Relaxed structures from a DFT study of Ca on Rh's site in Rh (Fm-3m)

They can include metastable forms and reference structures, such as a clean host or a free molecule. Learned potentials proposed many of the starting structures, and made any amorphous part.

A periodic cell (CaRh215), relaxed in r2SCAN:
216
Lattice="0 11.4064 11.4064 11.4064 0 11.4064 11.4064 11.4064 0" pbc="T T T"
Ca 0 0 0
Rh 1.949 1.949 0
Rh 3.828 3.828 0
Rh 5.703 5.703 0
Rh 7.578 7.578 0
Rh 9.458 9.458 0
Rh 1.949 0 1.949
Rh 0 1.949 1.949
Rh 3.809 1.905 1.905
Rh 1.905 3.809 1.905
Rh 5.707 3.803 1.904
Rh 3.803 5.707 1.904
Rh 7.604 5.7 1.904
Rh 5.7 7.604 1.904
Rh 9.501 7.598 1.905
Rh 7.598 9.501 1.905
Rh 11.406 9.458 1.949
Rh 9.458 11.406 1.949
Rh 3.828 0 3.828
Rh 1.905 1.905 3.809
Rh 5.707 1.904 3.803
Rh 0 3.828 3.828
Rh 3.803 3.803 3.803
Rh 7.604 3.802 3.802
Rh 1.904 5.707 3.803
Rh 5.703 5.703 3.804
Rh 9.502 5.7 3.803
Rh 3.802 7.604 3.802
Rh 7.604 7.604 3.803
Rh 11.406 7.578 3.828
Rh 5.7 9.502 3.803
Rh 9.501 9.501 3.809
Rh 13.312 9.501 3.809
Rh 7.578 11.406 3.828
Rh 11.406 11.406 3.78
Rh 9.501 13.312 3.809
Rh 5.703 0 5.703
Rh 3.803 1.904 5.707
Rh 7.604 1.904 5.7
Rh 1.904 3.803 5.707
Rh 5.703 3.804 5.703
Rh 9.502 3.803 5.7
Rh 0 5.703 5.703
Rh 3.804 5.703 5.703
Rh 7.603 5.703 5.703
Rh 11.406 5.703 5.703
Rh 1.904 7.604 5.7
Rh 5.703 7.603 5.703
Rh 9.502 7.604 5.707
Rh 13.311 7.604 5.707
Rh 3.803 9.502 5.7
Rh 7.604 9.502 5.707
Rh 11.406 9.506 5.704
Rh 15.209 9.502 5.707
Rh 5.703 11.406 5.703
Rh 9.506 11.406 5.704
Rh 13.307 11.406 5.704
Rh 7.604 13.311 5.707
Rh 11.406 13.307 5.704
Rh 9.502 15.209 5.707
Rh 7.578 0 7.578
Rh 5.7 1.904 7.604
Rh 9.501 1.905 7.598
Rh 3.802 3.802 7.604
Rh 7.604 3.803 7.604
Rh 11.406 3.828 7.578
Rh 1.904 5.7 7.604
Rh 5.703 5.703 7.603
Rh 9.502 5.707 7.604
Rh 13.311 5.707 7.604
Rh 0 7.578 7.578
Rh 3.803 7.604 7.604
Rh 7.604 7.604 7.604
Rh 11.406 7.606 7.606
Rh 15.209 7.604 7.604
Rh 1.905 9.501 7.598
Rh 5.707 9.502 7.604
Rh 9.506 9.506 7.605
Rh 13.307 9.506 7.605
Rh 17.106 9.502 7.604
Rh 3.828 11.406 7.578
Rh 7.606 11.406 7.606
Rh 11.406 11.406 7.606
Rh 15.206 11.406 7.606
Rh 5.707 13.311 7.604
Rh 9.506 13.307 7.605
Rh 13.307 13.307 7.605
Rh 7.604 15.209 7.604
Rh 11.406 15.206 7.606
Rh 9.502 17.106 7.604
Rh 9.458 0 9.458
Rh 7.598 1.905 9.501
Rh 11.406 1.949 9.458
Rh 5.7 3.803 9.502
Rh 9.501 3.809 9.501
Rh 13.312 3.809 9.501
Rh 3.803 5.7 9.502
Rh 7.604 5.707 9.502
Rh 11.406 5.704 9.506
Rh 15.209 5.707 9.502
Rh 1.905 7.598 9.501
Rh 5.707 7.604 9.502
Rh 9.506 7.605 9.506
Rh 13.307 7.605 9.506
Rh 17.106 7.604 9.502
Rh 0 9.458 9.458
Rh 3.809 9.501 9.501
Rh 7.605 9.506 9.506
Rh 11.406 9.506 9.506
Rh 15.208 9.506 9.506
Rh 19.004 9.501 9.501
Rh 1.949 11.406 9.458
Rh 5.704 11.406 9.506
Rh 9.506 11.406 9.506
Rh 13.307 11.406 9.506
Rh 17.109 11.406 9.506
Rh 3.809 13.312 9.501
Rh 7.605 13.307 9.506
Rh 11.406 13.307 9.506
Rh 15.208 13.307 9.506
Rh 5.707 15.209 9.502
Rh 9.506 15.208 9.506
Rh 13.307 15.208 9.506
Rh 7.604 17.106 9.502
Rh 11.406 17.109 9.506
Rh 9.501 19.004 9.501
Rh 9.458 1.949 11.406
Rh 7.578 3.828 11.406
Rh 11.406 3.78 11.406
Rh 5.703 5.703 11.406
Rh 9.506 5.704 11.406
Rh 13.307 5.704 11.406
Rh 3.828 7.578 11.406
Rh 7.606 7.606 11.406
Rh 11.406 7.606 11.406
Rh 15.206 7.606 11.406
Rh 1.949 9.458 11.406
Rh 5.704 9.506 11.406
Rh 9.506 9.506 11.406
Rh 13.307 9.506 11.406
Rh 17.109 9.506 11.406
Rh 3.78 11.406 11.406
Rh 7.606 11.406 11.406
Rh 11.406 11.406 11.406
Rh 15.207 11.406 11.406
Rh 19.033 11.406 11.406
Rh 5.704 13.307 11.406
Rh 9.506 13.307 11.406
Rh 13.307 13.307 11.406
Rh 17.109 13.307 11.406
Rh 7.606 15.206 11.406
Rh 11.406 15.207 11.406
Rh 15.206 15.206 11.406
Rh 9.506 17.109 11.406
Rh 13.307 17.109 11.406
Rh 11.406 19.033 11.406
Rh 9.501 3.809 13.312
Rh 7.604 5.707 13.311
Rh 11.406 5.704 13.307
Rh 5.707 7.604 13.311
Rh 9.506 7.605 13.307
Rh 13.307 7.605 13.307
Rh 3.809 9.501 13.312
Rh 7.605 9.506 13.307
Rh 11.406 9.506 13.307
Rh 15.208 9.506 13.307
Rh 5.704 11.406 13.307
Rh 9.506 11.406 13.307
Rh 13.307 11.406 13.307
Rh 17.109 11.406 13.307
Rh 7.605 13.307 13.307
Rh 11.406 13.307 13.307
Rh 15.208 13.307 13.307
Rh 19.004 13.312 13.312
Rh 9.506 15.208 13.307
Rh 13.307 15.208 13.307
Rh 17.106 15.209 13.311
Rh 11.406 17.109 13.307
Rh 15.209 17.106 13.311
Rh 13.312 19.004 13.312
Rh 9.502 5.707 15.209
Rh 7.604 7.604 15.209
Rh 11.406 7.606 15.206
Rh 5.707 9.502 15.209
Rh 9.506 9.506 15.208
Rh 13.307 9.506 15.208
Rh 7.606 11.406 15.206
Rh 11.406 11.406 15.207
Rh 15.206 11.406 15.206
Rh 9.506 13.307 15.208
Rh 13.307 13.307 15.208
Rh 17.106 13.311 15.209
Rh 11.406 15.206 15.206
Rh 15.209 15.209 15.209
Rh 19.01 15.209 15.209
Rh 13.311 17.106 15.209
Rh 17.11 17.11 15.21
Rh 15.209 19.01 15.209
Rh 9.502 7.604 17.106
Rh 7.604 9.502 17.106
Rh 11.406 9.506 17.109
Rh 9.506 11.406 17.109
Rh 13.307 11.406 17.109
Rh 11.406 13.307 17.109
Rh 15.209 13.311 17.106
Rh 13.311 15.209 17.106
Rh 17.11 15.21 17.11
Rh 15.21 17.11 17.11
Rh 19.009 17.11 17.11
Rh 17.11 19.009 17.11
Rh 9.501 9.501 19.004
Rh 11.406 11.406 19.033
Rh 13.312 13.312 19.004
Rh 15.209 15.209 19.01
Rh 17.11 17.11 19.009
Rh 19.01 19.01 19.01
